Relaxed structures: Fm-3m Pt(111) on P-3m1 Pr2O2S(01-11)

14 cells of Pt(111) on 3 of Pr2O2S(01-11), with [1-43] along [10-1-1]; the film is strained by +1.2% and −2.9% in the plane and +1.3% along its normal. The learned potential PET-MAD placed the film on the substrate, for up to three pairs of terminations. DFT then relaxed up to 6 Å on each side of the interface, with the rest of the substrate held and the rest of the film rigid, and the same atoms of each slab alone.

The interface (O36Pr36Pt84S18), relaxed in r2SCAN+rVV10:
174
Lattice="5.9954 7.6879 0 -5.9954 7.6879 0 0 0 44.8" pbc="T T F"
O -0.003 3.482 7.111
O -2.002 11.17 7.111
O 1.995 11.17 7.111
S -0.002 0.071 7.717
S -2.001 7.759 7.717
S 1.996 7.759 7.717
Pr -4.002 10.082 7.674
Pr -0.005 10.082 7.674
Pr 3.992 10.082 7.674
Pr -3.999 5.55 8.093
Pr -0.002 5.55 8.093
Pr 3.994 5.55 8.093
O -1.999 4.513 8.861
O 1.998 4.513 8.861
O -0.001 12.2 8.861
O -3.999 9.573 10.029
O -0.002 9.573 10.029
O 3.995 9.573 10.029
Pr -0.003 0.79 10.776
Pr -2.001 8.478 10.776
Pr 1.996 8.478 10.776
S -3.999 6.246 10.972
S -0.002 6.246 10.972
S 3.995 6.246 10.972
Pr -1.999 4.01 11.168
Pr 1.997 4.01 11.168
Pr -0.001 11.698 11.168
O 0 2.922 11.913
O -1.998 10.61 11.913
O 1.998 10.61 11.913
O 0 0.299 13.175
O -1.998 7.987 13.175
O 1.998 7.987 13.175
Pr -3.997 6.911 13.925
Pr 0 6.911 13.925
Pr 3.997 6.911 13.925
S -1.998 4.675 14.089
S 1.998 4.675 14.089
S 0 12.363 14.089
Pr 0 2.439 14.254
Pr -1.999 10.127 14.254
Pr 1.999 10.127 14.254
O -3.997 9.052 15.004
O 0 9.052 15.004
O 3.997 9.052 15.004
O -3.997 6.429 16.265
O 0 6.429 16.265
O 3.997 6.429 16.265
Pr -1.998 5.353 17.015
Pr 1.998 5.353 17.015
Pr 0 13.041 17.015
S 0 3.117 17.18
S -1.999 10.805 17.18
S 1.998 10.805 17.18
Pr -3.997 8.569 17.345
Pr 0 8.569 17.345
Pr 3.997 8.569 17.345
O -1.999 7.493 18.094
O 1.998 7.493 18.094
O 0 15.181 18.094
O -1.978 4.875 19.343
O -0.002 12.572 19.333
O 1.983 4.882 19.353
Pr 0.002 3.79 20.107
Pr 1.992 11.499 20.139
Pr -1.991 11.511 20.161
S -4.011 9.233 20.319
S 4.024 9.225 20.312
S -0.007 9.269 20.315
Pr -1.977 7.044 20.389
Pr 1.972 7.043 20.4
Pr 0.009 14.639 20.457
O -3.897 6.011 21.104
O 3.906 6.03 21.125
O -0.01 5.987 21.186
O 0.007 3.338 22.429
O -2.161 10.919 22.429
O 2.164 10.904 22.397
O 0.005 12.358 22.515
Pr -0.002 10.105 23.147
Pr 4.036 9.926 23.253
Pr -4.035 9.984 23.295
Pr -4.021 5.444 23.387
Pr 4.067 5.491 23.421
Pr -0.009 5.481 23.488
S -5.931 7.758 23.636
S 1.973 7.756 23.561
S -2.05 7.716 23.691
O -2.01 4.417 24.108
O 2.023 4.543 24.121
Pt -2.769 7.144 25.943
Pt 1.906 7.68 25.925
Pt -5.401 8.163 25.921
Pt 1.455 10.444 26.031
Pt -1.078 11.46 26.037
Pt -2.342 4.351 26.126
Pt 2.309 4.846 26.141
Pt -0.639 8.788 26.107
Pt 0.185 3.199 26.239
Pt 4.024 9.305 26.226
Pt -3.233 9.845 26.228
Pt 0.983 13.142 26.229
Pt 4.448 6.557 26.269
Pt -0.255 6.069 26.392
Pt 3.916 5.034 28.446
Pt -3.34 5.65 28.363
Pt -3.845 8.333 28.372
Pt 0.916 8.906 28.384
Pt 3.047 10.6 28.447
Pt -0.374 1.734 28.488
Pt 1.768 3.403 28.524
Pt -0.782 4.52 28.531
Pt 1.388 6.17 28.459
Pt -1.271 7.32 28.526
Pt 3.455 7.826 28.479
Pt -1.646 10.008 28.476
Pt 0.498 11.645 28.48
Pt 0.04 14.395 28.504
Pt 2.912 6.353 30.741
Pt -4.358 6.889 30.713
Pt 0.349 7.453 30.74
Pt 2.467 9.113 30.713
Pt -0.079 10.185 30.739
Pt -2.646 11.294 30.743
Pt 2.07 11.855 30.733
Pt 1.202 1.936 30.753
Pt -1.363 3.051 30.755
Pt 0.779 4.71 30.772
Pt -1.804 5.803 30.751
Pt 5.046 7.997 30.761
Pt -2.244 8.552 30.752
Pt -0.513 12.936 30.76
Pt 0.197 3.255 33.013
Pt -2.372 4.353 33.013
Pt 2.338 4.902 33.013
Pt -0.231 6.001 33.013
Pt 4.479 6.55 33.013
Pt -2.801 7.099 33.013
Pt 1.91 7.648 33.013
Pt -5.37 8.197 33.013
Pt -0.659 8.746 33.013
Pt 4.051 9.295 33.013
Pt -3.229 9.845 33.013
Pt 1.482 10.394 33.013
Pt -1.088 11.492 33.013
Pt 1.054 13.139 33.013
Pt -0.373 1.784 35.291
Pt 1.768 3.432 35.291
Pt -0.801 4.53 35.291
Pt 3.909 5.079 35.291
Pt -3.371 5.628 35.291
Pt 1.34 6.177 35.291
Pt -1.229 7.275 35.291
Pt 3.481 7.824 35.291
Pt -3.799 8.374 35.291
Pt 0.912 8.923 35.291
Pt -1.658 10.021 35.291
Pt 3.053 10.57 35.291
Pt 0.484 11.668 35.291
Pt 0.055 14.414 35.291
Pt 1.192 1.97 37.609
Pt -1.377 3.068 37.609
Pt 0.764 4.715 37.609
Pt -1.805 5.814 37.609
Pt 2.905 6.363 37.609
Pt -4.375 6.912 37.609
Pt 0.336 7.461 37.609
Pt 5.047 8.01 37.609
Pt -2.233 8.559 37.609
Pt 2.477 9.108 37.609
Pt -0.092 10.207 37.609
Pt -2.662 11.305 37.609
Pt 2.049 11.854 37.609
Pt -0.52 12.952 37.609

The strained slab of Fm-3m Pt(111) alone (Pt84), relaxed in r2SCAN+rVV10:
84
Lattice="5.9954 7.6879 0 -5.9954 7.6879 0 0 0 25.6" pbc="T T F"
Pt 0.208 3.267 7.107
Pt -2.362 4.366 7.107
Pt 2.349 4.914 7.106
Pt -0.22 6.013 7.107
Pt 4.49 6.562 7.107
Pt -2.79 7.111 7.107
Pt 1.921 7.661 7.107
Pt -5.359 8.21 7.108
Pt -0.649 8.758 7.107
Pt 4.062 9.308 7.108
Pt -3.218 9.857 7.107
Pt 1.493 10.406 7.107
Pt -1.077 11.504 7.106
Pt 1.064 13.152 7.107
Pt -0.35 1.778 9.41
Pt 1.791 3.424 9.409
Pt -0.779 4.523 9.409
Pt 3.933 5.071 9.409
Pt -3.348 5.622 9.409
Pt 1.363 6.169 9.409
Pt -1.206 7.268 9.409
Pt 3.505 7.817 9.41
Pt -3.776 8.367 9.41
Pt 0.936 8.915 9.41
Pt -1.634 10.014 9.409
Pt 3.075 10.564 9.41
Pt 0.506 11.662 9.409
Pt 0.078 14.408 9.409
Pt 1.216 1.935 11.676
Pt -1.354 3.033 11.676
Pt 0.788 4.68 11.676
Pt -1.782 5.779 11.676
Pt 2.929 6.327 11.676
Pt -4.351 6.877 11.676
Pt 0.36 7.426 11.676
Pt 5.07 7.975 11.676
Pt -2.21 8.524 11.676
Pt 2.501 9.073 11.676
Pt -0.069 10.171 11.675
Pt -2.638 11.27 11.675
Pt 2.072 11.819 11.676
Pt -0.497 12.917 11.676
Pt 0.217 3.197 13.938
Pt -2.352 4.295 13.938
Pt 2.359 4.844 13.938
Pt -0.211 5.942 13.938
Pt 4.5 6.491 13.938
Pt -2.78 7.041 13.938
Pt 1.93 7.59 13.938
Pt -5.35 8.139 13.938
Pt -0.639 8.688 13.938
Pt 4.072 9.237 13.938
Pt -3.208 9.786 13.938
Pt 1.502 10.335 13.938
Pt -1.067 11.434 13.938
Pt 1.074 13.081 13.938
Pt -0.352 1.726 16.216
Pt 1.789 3.373 16.216
Pt -0.781 4.471 16.216
Pt -3.35 5.57 16.216
Pt 1.36 6.119 16.216
Pt -1.209 7.217 16.216
Pt 3.502 7.766 16.216
Pt -3.778 8.315 16.216
Pt 0.932 8.864 16.216
Pt -1.637 9.963 16.216
Pt 3.074 10.512 16.216
Pt 0.504 11.61 16.216
Pt -2.065 12.709 16.216
Pt 0.076 14.356 16.216
Pt 1.213 1.911 18.534
Pt -1.356 3.01 18.534
Pt 0.785 4.657 18.534
Pt -1.785 5.755 18.534
Pt 2.926 6.304 18.534
Pt -4.354 6.854 18.534
Pt 0.357 7.403 18.534
Pt 5.067 7.952 18.534
Pt -2.213 8.501 18.534
Pt 2.498 9.05 18.534
Pt -0.072 10.148 18.534
Pt -2.641 11.247 18.534
Pt 2.07 11.796 18.534
Pt -0.5 12.894 18.534
